Relaxed surfaces of YZr2Sc2N5 (R-3m)

Miller indices refer to the conventional cell with roughly a = 3.2 Å, c = 40.1 Å. A slab's termination, or an adsorbate's site, needn't be the most stable one. Unless it was free, the lattice is the bulk crystal's, which may come from another functional.

A (1 0 -1 10) slab (25 N, 10 Sc, 5 Y and 10 Zr atoms), relaxed in r2SCAN:
50
Lattice="3.2582 0 0 0 16.3116 0 0 0 24.6806" pbc="T T F"
Y 1.629 4.885 7.624
N 0 6.667 7.661
N 0 13.073 7.748
N 0 3.131 7.774
Sc 1.629 8.236 7.796
N 0 9.932 7.776
N 0 16.275 7.806
Sc 1.629 1.62 7.867
Zr 1.629 11.46 7.887
Zr 1.629 14.696 7.903
N 1.629 8.291 9.938
N 1.629 1.611 10.036
Sc 0 3.268 10.026
N 1.629 4.799 9.981
Y 0 6.523 10.004
N 1.629 11.473 10.01
N 1.629 14.708 10.04
Zr 0 0 10.086
Sc 0 9.833 10.061
Zr 0 13.111 10.095
N 0 0.021 12.34
N 0 3.263 12.283
Sc 1.629 4.874 12.343
Y 1.629 8.176 12.34
N 0 9.923 12.29
Sc 1.629 11.479 12.337
Zr 1.629 14.689 12.314
Zr 1.629 1.663 12.366
N 0 6.43 12.39
N 0 13.09 12.398
Zr 0 0.041 14.594
N 1.629 1.645 14.641
Zr 0 3.242 14.585
Sc 0 6.52 14.62
N 1.629 14.742 14.645
N 1.629 4.88 14.671
N 1.629 8.061 14.743
Y 0 9.83 14.677
N 1.629 11.554 14.7
Sc 0 13.084 14.654
Zr 1.629 1.657 16.777
Zr 1.629 4.893 16.794
Sc 1.629 14.733 16.813
N 0 0.077 16.875
N 0 3.279 16.933
N 0 6.42 16.905
Sc 1.629 8.116 16.885
N 0 13.222 16.906
N 0 9.686 17.019
Y 1.629 11.467 17.057

A (10-17) slab (50 N, 20 Sc, 10 Y and 20 Zr atoms), relaxed in r2SCAN:
100
Lattice="6.5164 0 0 -1.6291 14.8644 0 0 0 27.949" pbc="T T F"
Y 0 0.551 7.297
N 1.498 1.998 7.827
N 5.018 1.998 7.827
Sc 3.259 3.27 8.157
Sc 0 3.46 8.267
N 1.635 5.04 8.497
N 4.879 5.038 8.496
Zr 0 6.519 8.844
Zr 3.257 6.466 8.826
N 1.628 8.09 8.946
N 4.888 8.092 8.941
Zr 3.258 9.644 9.342
Zr 0 9.658 9.347
N 4.888 14.378 9.429
N 1.629 11.238 9.457
N 4.887 11.204 9.506
Sc 0.031 12.803 9.762
Sc 3.227 12.8 9.76
Y 1.657 1.172 10.002
Y 4.859 1.171 10.002
N 1.629 14.271 10.014
N 3.259 2.949 10.29
N -0.001 3.003 10.371
Sc 1.631 4.492 10.714
Sc 4.885 4.492 10.713
N 0 6.139 10.93
N 3.258 6.131 10.921
Zr 1.631 7.737 11.278
Zr 4.885 7.743 11.263
N -0.008 9.326 11.456
N 3.266 9.327 11.453
Zr 1.629 10.896 11.749
Zr 4.887 10.915 11.752
N -0.022 12.501 11.935
N 3.28 12.501 11.934
Sc 1.629 14.116 12.199
Sc 4.887 14.111 12.31
N 1.615 0.759 12.433
N 4.902 0.758 12.432
Y 0 2.474 12.672
Y 3.258 2.474 12.68
N 1.636 4.222 12.906
N 4.881 4.224 12.918
Sc -0.005 5.756 13.212
Sc 3.262 5.751 13.213
N 1.628 7.339 13.518
N 4.889 7.354 13.514
Zr -0.006 8.95 13.692
Zr 3.266 8.948 13.689
N 1.63 10.554 13.986
N 4.886 10.559 13.963
Zr 0.006 12.164 14.257
Zr 3.251 12.166 14.26
N 1.628 13.76 14.435
N 4.889 13.775 14.431
Sc 1.634 0.493 14.737
Sc 4.883 0.498 14.736
N -0.007 2.027 15.043
N 3.265 2.025 15.031
Y 1.629 3.775 15.277
Y 4.888 3.775 15.269
N 0.015 5.49 15.516
N 3.244 5.491 15.517
Sc 1.629 7.002 15.639
Sc 4.887 6.998 15.75
N 0.022 8.612 16.014
N 3.237 8.613 16.015
Zr 1.63 10.198 16.197
Zr 4.887 10.218 16.2
N 0.008 11.787 16.493
N 3.251 11.787 16.496
Zr 1.631 13.37 16.686
Zr 4.886 13.376 16.671
N 1.629 0.11 17.019
N 4.887 0.118 17.028
Sc -0.002 1.758 17.235
Sc 3.261 1.757 17.236
N 1.63 3.247 17.578
N 4.887 3.3 17.659
Y -0.028 5.077 17.947
Y 3.286 5.078 17.947
N 4.887 6.843 17.935
Sc -0.031 8.31 18.187
Sc 3.289 8.313 18.189
N 1.629 9.909 18.443
N 1.629 6.735 18.52
N 4.887 9.875 18.492
Zr 0 11.456 18.602
Zr 3.258 11.469 18.607
N 1.628 13.021 19.008
N 4.889 13.024 19.003
Zr 0 14.595 19.105
Zr 3.259 14.647 19.123
N -0.006 1.21 19.452
N 3.267 1.211 19.453
Sc 1.63 2.789 19.682
Sc 4.887 2.979 19.792
N 0.131 4.251 20.122
N 3.128 4.251 20.122
Y 1.629 5.699 20.652
